Relaxed structures: P213 CoSi(100) on I4/mmm TaNi2(001)

1 cell of CoSi(100) on 2 of TaNi2(001), with [001] along [1-10]; the film is strained by +1.3% and +1.3% in the plane and −0.7% along its normal. The learned potential PET-MAD placed the film on the substrate, for up to three pairs of terminations. DFT then relaxed up to 6 Å on each side of the interface, with the rest of the substrate held and the rest of the film rigid, and the same atoms of each slab alone.

The strained slab of P213 CoSi(100) alone (12 Co and 12 Si atoms), relaxed in r2SCAN+rVV10:
24
Lattice="3.1348 3.1348 0 -3.1348 3.1348 0 0 0 25.6" pbc="T T F"
Co -0.176 0.908 7.086
Si -1.18 3.064 7.05
Si 1.444 2.436 7.642
Co 0.447 4.628 7.846
Co -0.437 2.443 9.13
Si -2.659 3.405 9.151
Si 1.072 3.982 9.943
Co -1.093 4.893 9.996
Co -0.175 0.853 11.272
Si -1.087 3.011 11.319
Si 1.466 2.426 12.124
Co 0.487 4.649 12.17
Co -0.426 2.421 13.431
Si -2.655 3.406 13.477
Si 1.062 3.982 14.286
Co -1.093 4.889 14.327
Co -0.192 0.843 15.568
Si -1.099 3.01 15.647
Si 1.458 2.419 16.449
Co 0.496 4.644 16.439
Co -0.457 2.396 17.715
Si -2.658 3.389 17.939
Co -1.05 4.92 18.502
Si 1.095 3.907 18.566
